Relaxed structures: Fm-3m HoAs(100) on I-42d ZnGeAs2(100)

4 cells of HoAs(100) on 1 of ZnGeAs2(100), with [001] along [010]; the film is strained by −1.9% and −3.1% in the plane and +0.8% along its normal. The learned potential PET-MAD placed the film on the substrate, for up to three pairs of terminations. DFT then relaxed up to 6 Å on each side of the interface, with the rest of the substrate held and the rest of the film rigid, and the same atoms of each slab alone.

The interface (48 As, 16 Ge, 16 Ho and 16 Zn atoms), relaxed in r2SCAN+rVV10:
96
Lattice="5.655 0 0 0 11.166 0 0 0 48" pbc="T T F"
Ge 5.215 6.124 7.293
Zn 0.009 0.007 8.799
As 1.708 1.556 8.938
As 4.008 9.549 9.096
As 4.843 4.76 9.21
As 0.979 6.553 9.257
Ge 2.759 0.016 10.516
Zn 0.159 2.689 10.475
Zn 2.913 5.554 10.561
Ge 5.576 8.371 10.597
As 4.245 1.413 11.928
As 1.444 4.167 11.969
As 4.203 6.988 12.04
As 1.402 9.747 11.979
Zn 0 0 13.386
Ge 2.828 2.792 13.386
Ge 0 5.583 13.386
Zn 2.828 8.374 13.386
As 1.417 1.396 14.8
As 4.241 4.187 14.796
As 1.41 6.979 14.8
As 4.241 9.77 14.803
Ge 2.828 0 16.213
Zn 0 2.792 16.213
Zn 2.828 5.583 16.213
Ge 0 8.374 16.213
As 4.238 1.396 17.627
As 1.414 4.187 17.631
As 4.245 6.979 17.627
As 1.414 9.77 17.624
Zn 0 0 19.041
Ge 2.828 2.792 19.041
Ge 0 5.583 19.041
Zn 2.828 8.374 19.041
As 1.417 1.396 20.455
As 4.241 4.187 20.451
As 1.41 6.979 20.455
As 4.241 9.77 20.458
Ge 2.828 0 21.869
Zn 0 2.792 21.869
Zn 2.828 5.583 21.869
Ge 0 8.374 21.869
As 4.238 1.396 23.282
As 1.414 4.187 23.286
As 4.245 6.979 23.282
As 1.414 9.77 23.279
Zn 0.015 0.015 24.705
Ge 2.841 2.8 24.695
Ge 5.651 5.58 24.71
Zn 2.807 8.358 24.68
As 1.446 1.405 26.118
As 4.231 4.187 26.128
As 1.393 7 26.109
As 4.224 9.767 26.06
Zn 0.065 2.822 27.549
Ge 5.57 8.366 27.512
Ge 2.849 11.136 27.516
Zn 2.805 5.61 27.552
As 4.47 6.766 28.949
As 1.216 9.932 28.907
As 4.415 1.221 28.968
As 1.231 4.405 29.025
Zn 2.625 8.114 29.605
Ge 2.862 2.871 29.749
As 4.204 4.153 31.736
As 1.506 1.46 31.771
As 1.507 7.049 31.823
As 4.273 9.758 31.85
Ho 4.327 1.338 31.945
Ho 1.379 4.265 31.933
Ho 4.331 7.001 31.866
Ho 1.451 9.821 31.905
Ho 1.474 7.023 34.743
Ho 4.294 9.779 34.748
Ho 1.483 1.435 34.758
As 4.314 1.41 34.789
As 1.425 4.23 34.782
Ho 4.256 4.199 34.755
As 4.306 6.977 34.766
As 1.461 9.818 34.78
As 1.463 1.422 37.636
As 4.29 4.213 37.636
As 1.463 7.005 37.636
As 4.29 9.796 37.636
Ho 4.291 1.42 37.668
Ho 1.463 4.212 37.668
Ho 4.291 7.003 37.668
Ho 1.463 9.795 37.668
Ho 1.461 1.422 40.483
Ho 4.288 4.213 40.483
Ho 1.461 7.005 40.483
Ho 4.288 9.796 40.483
As 4.29 1.422 40.648
As 1.462 4.213 40.648
As 4.29 7.005 40.648
As 1.462 9.796 40.648

The strained slab of Fm-3m HoAs(100) alone (16 As and 16 Ho atoms), relaxed in r2SCAN+rVV10:
32
Lattice="5.655 0 0 0 11.166 0 0 0 22.4" pbc="T T F"
As 1.465 1.427 6.796
As 4.293 4.218 6.796
As 1.465 7.01 6.796
As 4.293 9.802 6.796
Ho 4.293 1.427 6.972
Ho 1.465 4.218 6.972
Ho 4.293 7.01 6.972
Ho 1.465 9.801 6.972
Ho 1.466 1.425 9.747
Ho 4.294 4.217 9.747
Ho 1.466 7.008 9.747
Ho 4.294 9.8 9.747
As 4.294 1.425 9.788
As 1.466 4.217 9.788
As 4.294 7.008 9.788
As 1.466 9.8 9.788
As 1.467 1.424 12.645
As 4.295 4.215 12.645
As 1.467 7.007 12.645
As 4.295 9.798 12.645
Ho 4.295 1.422 12.677
Ho 1.468 4.214 12.677
Ho 4.295 7.005 12.677
Ho 1.468 9.797 12.677
Ho 1.465 1.424 15.492
Ho 4.293 4.215 15.492
Ho 1.465 7.007 15.492
Ho 4.293 9.798 15.492
As 4.294 1.424 15.656
As 1.467 4.215 15.656
As 4.294 7.007 15.656
As 1.467 9.799 15.656

The interface (48 As, 16 Ge, 16 Ho and 16 Zn atoms), relaxed in r2SCAN+rVV10:
96
Lattice="5.655 0 0 0 11.166 0 0 0 48" pbc="T T F"
As 1.062 0.611 7.396
As 4.942 9.987 7.499
Ge 2.905 10.941 8.893
Ge 0.466 8.264 8.969
Zn 0.352 2.243 9.052
Zn 2.192 6.415 9.247
As 1.391 4.216 10.179
As 4.322 7.1 10.232
As 4.122 1.42 10.256
As 1.526 9.775 10.526
Zn 5.608 0.058 11.695
Ge 2.806 2.842 11.695
Ge 5.593 5.573 11.661
Zn 2.9 8.329 11.788
As 1.417 1.396 13.127
As 4.241 4.187 13.124
As 1.41 6.979 13.127
As 4.241 9.77 13.131
Ge 2.828 0 14.541
Zn 0 2.792 14.541
Zn 2.828 5.583 14.541
Ge 0 8.374 14.541
As 4.238 1.396 15.955
As 1.414 4.187 15.958
As 4.245 6.979 15.955
As 1.414 9.77 15.951
Zn 0 0 17.369
Ge 2.828 2.792 17.369
Ge 0 5.583 17.369
Zn 2.828 8.374 17.369
As 1.417 1.396 18.782
As 4.241 4.187 18.779
As 1.41 6.979 18.782
As 4.241 9.77 18.786
Ge 2.828 0 20.196
Zn 0 2.792 20.196
Zn 2.828 5.583 20.196
Ge 0 8.374 20.196
As 4.238 1.396 21.61
As 1.414 4.187 21.613
As 4.245 6.979 21.61
As 1.414 9.77 21.606
Zn 0 0 23.024
Ge 2.828 2.792 23.024
Ge 0 5.583 23.024
Zn 2.828 8.374 23.024
As 1.491 1.295 24.447
As 4.242 4.189 24.41
As 1.35 7.062 24.443
As 4.279 9.753 24.461
Zn 5.617 2.684 25.724
Zn 2.831 5.683 25.722
Ge 2.934 11.099 25.937
Ge 0.022 8.474 25.974
As 1.462 4.119 26.927
As 4.143 7.068 27.234
As 4.269 1.404 27.321
As 1.474 9.858 27.527
Ge 5.471 5.301 28.203
Ge 2.436 2.524 28.521
Zn 0.507 0.688 28.849
Zn 2.866 8.291 28.986
As 4.089 3.964 29.672
As 0.995 6.685 29.76
As 0.169 0.231 31.421
As 3.099 8.643 31.563
Ho 3.03 5.756 31.706
Ho 0.222 8.633 31.745
Ho 2.995 0.263 31.771
Ho 0.106 2.99 31.802
As 0.219 5.813 31.908
As 2.893 2.959 31.99
As 3.048 0.239 34.619
Ho 0.221 0.272 34.636
Ho 3.064 8.627 34.602
As 0.235 8.655 34.616
As 0.203 3.053 34.68
Ho 3.053 3.065 34.708
Ho 0.248 5.862 34.695
As 3.072 5.855 34.656
As 0.229 0.264 37.521
As 3.056 3.056 37.521
As 0.229 5.847 37.521
As 3.056 8.639 37.521
Ho 3.057 0.263 37.553
Ho 0.229 3.054 37.553
Ho 3.057 5.846 37.553
Ho 0.229 8.637 37.553
Ho 0.227 0.265 40.368
Ho 3.054 3.056 40.368
Ho 0.227 5.848 40.368
Ho 3.054 8.639 40.368
As 3.056 0.265 40.532
As 0.228 3.056 40.532
As 3.056 5.848 40.532
As 0.228 8.639 40.532
